Relaxed surfaces of Sr4V3O10 (I4/mmm)

Miller indices refer to the conventional cell with roughly a = 3.9 Å, c = 28.2 Å. A slab's termination, or an adsorbate's site, needn't be the most stable one. Unless it was free, the lattice is the bulk crystal's, which may come from another functional.

A (001) slab (10 O, 4 Sr and 3 V atoms, net moment 0.8 μB), relaxed in RPBE:
17
Lattice="3.8789 0 0 0 3.8789 0 0 0 27.2824" pbc="T T F"
O 0 0 7.723
Sr 1.939 1.939 7.907
V 0 0 9.675
O 1.939 0 9.691
O 0 1.939 9.691
O 0 0 11.672
Sr 1.939 1.939 11.704
V 0 0 13.641
O 1.939 0 13.641
O 0 1.939 13.641
O 0 0 15.611
Sr 1.939 1.939 15.578
V 0 0 17.607
O 1.939 0 17.591
O 0 1.939 17.591
Sr 1.939 1.939 19.376
O 0 0 19.559

A (001) slab with H added as an adsorbate (1 H, 20 O, 8 Sr and 6 V atoms, net moment 2.3 μB), relaxed in RPBE with the first 24 atoms held:
35
Lattice="3.8789 3.8789 0 -3.8789 3.8789 0 0 0 27.2824" pbc="T T F"
O 0 0 6.473
O 0 3.879 6.473
Sr -1.939 1.939 6.656
Sr 1.939 1.939 6.656
V 0 0 8.426
O 0 1.939 8.441
O -1.939 3.879 8.441
V 0 3.879 8.426
O 1.939 3.879 8.441
O 0 5.818 8.441
O 0 0 10.422
O 0 3.879 10.422
Sr -1.939 1.939 10.454
Sr 1.939 1.939 10.454
V 0 0 12.391
O 0 1.939 12.391
O -1.939 3.879 12.391
V 0 3.879 12.391
O 1.939 3.879 12.391
O 0 5.818 12.391
Sr -1.939 1.939 14.328
Sr 1.939 1.939 14.328
O 0 0 14.36
O 0 3.879 14.36
V 0 0 16.174
O 0 1.898 16.449
O -1.981 3.879 16.449
O 1.981 3.879 16.449
O 0 5.86 16.449
V 0 3.879 16.461
Sr -1.939 1.939 18.197
Sr 1.939 1.939 18.197
O 0 3.879 18.418
O 0 0 19.096
H 0 0 20.068

A (001) slab (20 O, 8 Sr and 6 V atoms, net moment 1.6 μB), relaxed in RPBE with the first 24 atoms held:
34
Lattice="3.8789 3.8789 0 -3.8789 3.8789 0 0 0 27.2824" pbc="T T F"
O 0 0 6.473
O 0 3.879 6.473
Sr -1.939 1.939 6.656
Sr 1.939 1.939 6.656
V 0 0 8.426
O 0 1.939 8.441
O -1.939 3.879 8.441
V 0 3.879 8.426
O 1.939 3.879 8.441
O 0 5.818 8.441
O 0 0 10.422
O 0 3.879 10.422
Sr -1.939 1.939 10.454
Sr 1.939 1.939 10.454
V 0 0 12.391
O 0 1.939 12.391
O -1.939 3.879 12.391
V 0 3.879 12.391
O 1.939 3.879 12.391
O 0 5.818 12.391
Sr -1.939 1.939 14.328
Sr 1.939 1.939 14.328
O 0 0 14.36
O 0 3.879 14.36
O 0 1.939 16.342
O -1.939 3.879 16.342
O 1.939 3.879 16.342
O 0 5.818 16.342
V 0 0 16.356
V 0 3.879 16.357
Sr -1.939 1.939 18.125
Sr 1.939 1.939 18.125
O 0 0 18.306
O 0 3.879 18.306

A (001) slab with OH added as an adsorbate (1 H, 21 O, 8 Sr and 6 V atoms), relaxed in RPBE with the first 24 atoms held:
36
Lattice="3.8789 3.8789 0 -3.8789 3.8789 0 0 0 27.2824" pbc="T T F"
O 0 0 6.473
O 0 3.879 6.473
Sr -1.939 1.939 6.656
Sr 1.939 1.939 6.656
V 0 0 8.426
O 0 1.939 8.441
O -1.939 3.879 8.441
V 0 3.879 8.426
O 1.939 3.879 8.441
O 0 5.818 8.441
O 0 0 10.422
O 0 3.879 10.422
Sr -1.939 1.939 10.454
Sr 1.939 1.939 10.454
V 0 0 12.391
O 0 1.939 12.391
O -1.939 3.879 12.391
V 0 3.879 12.391
O 1.939 3.879 12.391
O 0 5.818 12.391
Sr -1.939 1.939 14.328
Sr 1.939 1.939 14.328
O 0 0 14.36
O 0 3.879 14.36
O 0.011 5.817 16.14
O -1.941 3.895 16.32
O 1.935 3.881 16.322
O -0.003 1.927 16.443
V 0.012 3.971 16.377
V 0.013 7.729 16.383
O -0.006 4.123 18.153
O -0.002 7.502 18.157
Sr -1.793 1.963 18.346
Sr 1.807 1.962 18.346
O 0.007 2.01 20.055
H 0.006 1.439 20.837

A (001) slab with N added as an adsorbate (1 N, 20 O, 8 Sr and 6 V atoms, net moment 0.4 μB), relaxed in RPBE with the first 24 atoms held:
35
Lattice="3.8789 3.8789 0 -3.8789 3.8789 0 0 0 27.2824" pbc="T T F"
O 0 0 6.473
O 0 3.879 6.473
Sr -1.939 1.939 6.656
Sr 1.939 1.939 6.656
V 0 0 8.426
O 0 1.939 8.441
O -1.939 3.879 8.441
V 0 3.879 8.426
O 1.939 3.879 8.441
O 0 5.818 8.441
O 0 0 10.422
O 0 3.879 10.422
Sr -1.939 1.939 10.454
Sr 1.939 1.939 10.454
V 0 0 12.391
O 0 1.939 12.391
O -1.939 3.879 12.391
V 0 3.879 12.391
O 1.939 3.879 12.391
O 0 5.818 12.391
Sr -1.939 1.939 14.328
Sr 1.939 1.939 14.328
O 0 0 14.36
O 0 3.879 14.36
O -0.013 1.953 16.343
O 1.934 3.879 16.3
V 3.838 3.879 16.268
O -0.013 5.805 16.343
O -1.959 3.879 16.429
V 0.018 3.879 16.396
Sr -1.94 1.98 18.217
Sr -1.94 5.778 18.217
O 0.097 3.879 18.261
O 3.714 3.879 18.317
N -3.277 3.879 19.458

A (001) slab with N added as an adsorbate (1 N, 20 O, 8 Sr and 6 V atoms, net moment 0.1 μB), relaxed in RPBE with the first 24 atoms held:
35
Lattice="3.8789 3.8789 0 -3.8789 3.8789 0 0 0 27.2824" pbc="T T F"
O 0 0 6.473
O 0 3.879 6.473
Sr -1.939 1.939 6.656
Sr 1.939 1.939 6.656
V 0 0 8.426
O 0 1.939 8.441
O -1.939 3.879 8.441
V 0 3.879 8.426
O 1.939 3.879 8.441
O 0 5.818 8.441
O 0 0 10.422
O 0 3.879 10.422
Sr -1.939 1.939 10.454
Sr 1.939 1.939 10.454
V 0 0 12.391
O 0 1.939 12.391
O -1.939 3.879 12.391
V 0 3.879 12.391
O 1.939 3.879 12.391
O 0 5.818 12.391
Sr -1.939 1.939 14.328
Sr 1.939 1.939 14.328
O 0 0 14.36
O 0 3.879 14.36
V 3.848 3.848 16.282
O 1.923 3.871 16.279
O -0.008 5.802 16.279
O -0.008 1.95 16.378
O -1.929 3.871 16.378
V 0.012 3.891 16.364
Sr 1.924 1.924 18.201
Sr -1.894 1.985 18.249
O 3.816 3.816 18.186
O 0.079 3.958 18.241
N 0.29 0.29 19.463

A (001) slab with N added as an adsorbate (1 N, 20 O, 8 Sr and 6 V atoms, net moment 0.2 μB), relaxed in RPBE with the first 24 atoms held:
35
Lattice="3.8789 3.8789 0 -3.8789 3.8789 0 0 0 27.2824" pbc="T T F"
O 0 0 6.473
O 0 3.879 6.473
Sr -1.939 1.939 6.656
Sr 1.939 1.939 6.656
V 0 0 8.426
O 0 1.939 8.441
O -1.939 3.879 8.441
V 0 3.879 8.426
O 1.939 3.879 8.441
O 0 5.818 8.441
O 0 0 10.422
O 0 3.879 10.422
Sr -1.939 1.939 10.454
Sr 1.939 1.939 10.454
V 0 0 12.391
O 0 1.939 12.391
O -1.939 3.879 12.391
V 0 3.879 12.391
O 1.939 3.879 12.391
O 0 5.818 12.391
Sr -1.939 1.939 14.328
Sr 1.939 1.939 14.328
O 0 0 14.36
O 0 3.879 14.36
V 0 0 16.29
O 0 1.958 16.316
O -1.921 3.879 16.316
O 1.921 3.879 16.316
O 0 5.8 16.316
V 0 3.879 16.351
O 0 0 18.127
Sr -1.939 1.939 18.238
Sr 1.939 1.939 18.238
O 0 3.879 18.247
N 0 0 19.491

A (001) slab with O added as an adsorbate (21 O, 8 Sr and 6 V atoms, net moment 0.2 μB), relaxed in RPBE with the first 24 atoms held:
35
Lattice="3.8789 3.8789 0 -3.8789 3.8789 0 0 0 27.2824" pbc="T T F"
O 0 0 6.473
O 0 3.879 6.473
Sr -1.939 1.939 6.656
Sr 1.939 1.939 6.656
V 0 0 8.426
O 0 1.939 8.441
O -1.939 3.879 8.441
V 0 3.879 8.426
O 1.939 3.879 8.441
O 0 5.818 8.441
O 0 0 10.422
O 0 3.879 10.422
Sr -1.939 1.939 10.454
Sr 1.939 1.939 10.454
V 0 0 12.391
O 0 1.939 12.391
O -1.939 3.879 12.391
V 0 3.879 12.391
O 1.939 3.879 12.391
O 0 5.818 12.391
Sr -1.939 1.939 14.328
Sr 1.939 1.939 14.328
O 0 0 14.36
O 0 3.879 14.36
O 1.914 3.71 16.159
O -0.203 1.93 16.317
O 0.162 5.756 16.349
V 0.074 0.202 16.464
V 0.215 4.019 16.46
O -2.015 4.051 16.486
O 0.257 3.834 18.195
O 3.63 3.886 18.15
Sr -1.868 2.209 18.672
Sr -1.862 5.756 18.762
O -2.046 3.953 20.005

A (001) slab with CO added as an adsorbate (1 C, 21 O, 8 Sr and 6 V atoms, net moment 1.2 μB), relaxed in RPBE with the first 24 atoms held:
36
Lattice="3.8789 3.8789 0 -3.8789 3.8789 0 0 0 27.2824" pbc="T T F"
O 0 0 6.473
O 0 3.879 6.473
Sr -1.939 1.939 6.656
Sr 1.939 1.939 6.656
V 0 0 8.426
O 0 1.939 8.441
O -1.939 3.879 8.441
V 0 3.879 8.426
O 1.939 3.879 8.441
O 0 5.818 8.441
O 0 0 10.422
O 0 3.879 10.422
Sr -1.939 1.939 10.454
Sr 1.939 1.939 10.454
V 0 0 12.391
O 0 1.939 12.391
O -1.939 3.879 12.391
V 0 3.879 12.391
O 1.939 3.879 12.391
O 0 5.818 12.391
Sr -1.939 1.939 14.328
Sr 1.939 1.939 14.328
O 0 0 14.36
O 0 3.879 14.36
V 0 0 16.349
O -0.001 1.939 16.329
O -1.94 3.877 16.33
V 0 3.879 16.349
O 1.939 3.88 16.33
O 0 5.818 16.33
Sr -1.939 1.939 18.111
Sr 1.938 1.939 18.154
O -0.001 0 18.268
O -0.001 3.878 18.268
C -1.876 5.818 21.28
O -1.823 5.818 22.426

A (001) slab with CO added as an adsorbate (1 C, 21 O, 8 Sr and 6 V atoms, net moment 1.5 μB), relaxed in RPBE with the first 24 atoms held:
36
Lattice="3.8789 3.8789 0 -3.8789 3.8789 0 0 0 27.2824" pbc="T T F"
O 0 0 6.473
O 0 3.879 6.473
Sr -1.939 1.939 6.656
Sr 1.939 1.939 6.656
V 0 0 8.426
O 0 1.939 8.441
O -1.939 3.879 8.441
V 0 3.879 8.426
O 1.939 3.879 8.441
O 0 5.818 8.441
O 0 0 10.422
O 0 3.879 10.422
Sr -1.939 1.939 10.454
Sr 1.939 1.939 10.454
V 0 0 12.391
O 0 1.939 12.391
O -1.939 3.879 12.391
V 0 3.879 12.391
O 1.939 3.879 12.391
O 0 5.818 12.391
Sr -1.939 1.939 14.328
Sr 1.939 1.939 14.328
O 0 0 14.36
O 0 3.879 14.36
O -0.001 1.939 16.335
O -1.94 3.879 16.335
O 1.939 3.879 16.335
O 0 5.818 16.335
V 0 0 16.352
V 0 3.879 16.352
Sr -1.94 1.939 18.118
Sr 1.939 1.939 18.141
O -0.001 0 18.285
O -0.001 3.879 18.285
O 1.902 1.948 21.336
C 1.83 1.962 22.481

A (110) slab (40 O, 16 Sr and 12 V atoms, net moment 12 μB), relaxed in r2SCAN with the first 28 atoms held:
68
Lattice="5.4157 0 0 -2.7079 13.9809 0 0 0 26.2314" pbc="T T F"
V 2.708 0 11.762
Sr 0 1.909 11.762
O 2.708 1.898 11.762
V 2.708 3.875 11.762
Sr 0 5.662 11.762
O 2.708 5.828 11.762
O 0 8.153 11.762
Sr 2.708 8.319 11.762
V 0 10.106 11.762
O 0 12.083 11.762
Sr 2.708 12.072 11.762
O 1.354 0 13.116
O 4.062 0 13.116
O 1.354 3.849 13.116
O 4.062 3.849 13.116
O -1.354 10.132 13.116
O 1.354 10.132 13.116
V 0 0 14.47
O 0 1.898 14.47
Sr 2.708 1.909 14.47
V 0 3.875 14.47
Sr 2.708 5.662 14.47
O 0 5.828 14.47
O 2.708 8.153 14.47
Sr 0 8.319 14.47
V 2.708 10.106 14.47
Sr 0 12.072 14.47
O 2.708 12.083 14.47
O 4.066 3.918 7.823
O 1.359 10.063 7.823
O 1.681 0 7.934
O -0.107 1.721 8.862
O 2.601 12.259 8.862
V 0.358 0 8.987
Sr 2.833 1.935 9.025
V -0.17 3.984 9.047
V 2.538 9.997 9.047
Sr 0.125 12.046 9.025
Sr 2.715 5.706 9.106
Sr 0.008 8.275 9.106
O 0.047 5.85 9.166
O 2.755 8.131 9.166
O 1.458 3.754 10.042
O -1.25 10.227 10.042
O 3.883 0 10.309
O 1.212 0 10.489
O 4.151 3.823 10.477
O 1.443 10.158 10.477
O 3.92 0 15.742
O 1.443 3.823 15.754
O -1.265 10.158 15.754
O 1.176 0 15.922
O 4.166 3.754 16.189
O 1.458 10.227 16.189
Sr 0.008 5.706 17.125
O 2.755 5.85 17.065
O 0.047 8.131 17.065
Sr 2.715 8.275 17.125
V 3.066 0 17.245
Sr 0.125 1.935 17.206
V 2.538 3.984 17.184
V -0.17 9.997 17.184
Sr 2.833 12.046 17.206
O 2.601 1.721 17.369
O -0.107 12.259 17.369
O 4.389 0 18.298
O 1.359 3.918 18.409
O -1.349 10.063 18.409

A (114) slab (50 O, 20 Sr and 15 V atoms, net moment 15 μB), relaxed in r2SCAN with the first 29 atoms held:
85
Lattice="5.4157 0 0 2.7079 14.9932 0 0 0 28.0252" pbc="T T F"
O 2.708 7.603 11.908
Sr 5.416 7.757 11.967
O 2.708 0.792 12.173
Sr 5.416 0.802 12.177
V 2.708 9.423 12.613
O 4.062 13.526 12.75
O 6.77 13.526 12.75
V 2.708 2.635 12.887
O 2.708 11.267 13.327
Sr 5.416 11.257 13.323
Sr 5.416 4.302 13.533
O 2.708 4.456 13.593
O 4.062 8.959 13.885
O 6.77 8.959 13.885
V 2.708 13.037 14.013
O 1.354 2.122 14.14
O 4.062 2.122 14.14
O 5.416 6.625 14.433
Sr 2.708 6.779 14.492
O 2.708 14.807 14.698
Sr 5.416 14.817 14.702
V 5.416 8.445 15.138
O 4.062 12.548 15.275
O 6.77 12.548 15.275
V 5.416 1.657 15.412
Sr 2.708 10.279 15.848
O 5.416 10.289 15.852
Sr 2.708 3.324 16.058
O 5.416 3.478 16.118
O 7.661 14.191 7.739
O 1.856 0.49 7.911
V 2.717 4.835 8.061
O 2.671 6.587 8.299
Sr 5.582 13.136 8.316
Sr 5.431 6.392 8.659
V 0.449 0.159 8.769
O 1.346 4.129 8.909
O 4.097 4.122 8.85
O 4.126 10.95 8.862
O 6.74 10.957 8.98
Sr 2.683 8.92 9.437
O 5.389 1.703 9.512
O 5.45 8.6 9.477
Sr 2.875 1.812 9.754
V 5.363 10.445 9.909
O 3.866 14.265 10.116
O 6.532 14.459 10.191
V 5.47 3.632 10.27
Sr 2.703 12.159 10.85
O 5.451 5.527 10.939
O 5.409 12.132 10.855
Sr 2.737 5.275 11.181
O 4.097 9.912 11.344
O 6.847 9.897 11.421
V 5.468 13.967 11.511
O 1.429 3.116 11.565
O 4.126 3.145 11.551
O 6.833 7.936 16.474
O 4.137 7.964 16.46
V 5.468 12.107 16.514
O 4.139 1.184 16.604
O 1.39 1.168 16.681
Sr 5.444 5.805 16.844
O 2.743 5.554 17.086
Sr 2.703 13.915 17.175
O 5.409 13.942 17.17
V 2.762 7.449 17.755
O 6.532 11.615 17.834
O 3.866 11.809 17.909
V 2.655 0.635 18.116
Sr 5.583 9.269 18.272
O 2.742 2.48 18.548
O 2.681 9.377 18.513
Sr 5.391 2.161 18.588
O 4.032 0.124 19.046
O 4.054 6.952 19.117
O 1.418 0.131 19.163
O 1.389 6.959 19.175
V 3.157 10.922 19.256
Sr 2.723 4.689 19.367
O 5.379 4.493 19.726
Sr 5.582 12.938 19.709
V 5.424 6.246 19.964
O 4.563 10.59 20.114
O 2.245 11.883 20.286

A (101) slab (30 O, 12 Sr and 9 V atoms, net moment 8 μB), relaxed in r2SCAN with the first 20 atoms held:
51
Lattice="3.8295 0 0 -1.9147 14.1114 0 0 0 26.5176" pbc="T T F"
V 1.915 9.233 11.226
O 0 9.259 11.229
O 1.915 11.192 11.494
O 0 13.072 11.752
V 1.915 13.072 11.752
O 0 0.841 12.009
V 0 2.8 12.277
O 1.915 2.774 12.274
O 0 4.735 12.542
Sr 0 7.202 12.88
O 1.915 8.999 13.126
Sr 0 10.921 13.39
O 1.915 12.812 13.649
Sr 1.915 0.592 13.908
O 0 2.514 14.171
Sr 1.915 4.311 14.417
O 1.915 6.779 14.755
O 0 8.74 15.023
V 1.915 8.713 15.02
O 1.915 10.672 15.288
O 1.915 12.049 7.576
V 1.915 13.643 8.041
O 0 13.803 8.007
O 0 1.598 8.118
O 1.915 3.373 8.545
V 0 3.342 8.619
O 0 5.183 8.866
Sr 0 7.66 9.249
O 1.915 9.391 9.374
Sr 0 11.401 9.418
O 1.915 13.403 9.828
Sr 1.915 1.158 10.047
O 0 2.996 10.38
Sr 1.915 4.825 10.624
O 1.915 7.252 10.979
O 0 12.537 15.577
V 1.915 12.505 15.594
O 0 0.326 15.82
O 1.915 2.241 16.06
V 0 2.251 16.073
O 0 4.225 16.365
Sr 0 6.669 16.594
O 1.915 8.646 17.08
Sr 0 10.415 17.125
Sr 1.915 0.071 17.534
O 1.915 12.303 17.481
O 0 2.001 18
Sr 1.915 3.707 18.047
O 1.915 6.142 18.36
V 1.915 7.856 18.769
O 0 8.21 19.009

A (112) slab (40 O, 16 Sr and 12 V atoms, net moment 12 μB), relaxed in r2SCAN with the first 28 atoms held:
68
Lattice="5.4157 0 0 0 14.2407 0 0 0 27.4975" pbc="T T F"
V 2.708 8.892 11.683
O 1.354 2.491 11.822
O 4.062 2.491 11.822
Sr 0 10.822 12.056
O 2.708 10.833 12.059
V 2.708 12.696 12.42
Sr 0 0.33 12.783
O 2.708 0.319 12.78
O 1.354 8.66 13.017
O 4.062 8.66 13.017
V 2.708 2.26 13.156
Sr 0 4.014 13.496
O 2.708 4.177 13.528
O 1.354 12.439 13.749
O 4.062 12.439 13.749
O 0 6.46 13.97
Sr 2.708 6.622 14.001
V 0 8.377 14.341
O 1.354 1.976 14.481
O 4.062 1.976 14.481
O 0 10.318 14.717
Sr 2.708 10.307 14.715
V 0 12.181 15.078
O 0 14.045 15.439
Sr 2.708 14.055 15.441
O 1.354 8.145 15.675
O 4.062 8.145 15.675
V 0 1.745 15.815
O 3.756 9.365 7.687
O 0.992 9.854 7.953
O 4.635 12.697 8.453
Sr 2.407 7.611 8.616
O 5.329 7.383 8.718
V 5.096 9.098 8.661
Sr 2.685 11.177 9.201
O 3.835 3.088 9.323
O 0.114 1 9.834
V 5.312 13.445 9.779
Sr 2.651 0.978 10.251
O 1.553 9.116 10.344
O 4.306 9.468 10.263
V 5.148 2.96 10.428
O 1.415 12.886 10.64
O 0.103 4.677 10.892
Sr 2.636 4.544 11.008
O 4.136 13.046 11.081
O 2.795 6.933 11.188
Sr 5.402 7.192 11.318
Sr 2.706 3.504 16.12
O 5.383 3.685 16.364
O 4.331 11.858 16.448
O 1.595 11.993 16.446
Sr 5.347 6.114 16.495
O 2.798 5.974 16.564
O 1.493 1.426 17.062
V 2.444 7.697 17.054
Sr 5.286 9.674 17.279
O 4.132 1.255 17.544
O 2.849 9.721 17.598
V 2.343 11.412 17.945
O 1.2 7.535 18.195
Sr 5.383 13.469 18.177
V 2.514 1.499 18.556
O 3.163 12.659 18.723
Sr 5.362 2.984 18.771
O 2.778 3.21 18.815
O 0.955 11.221 18.861
O 1.297 0.958 19.628
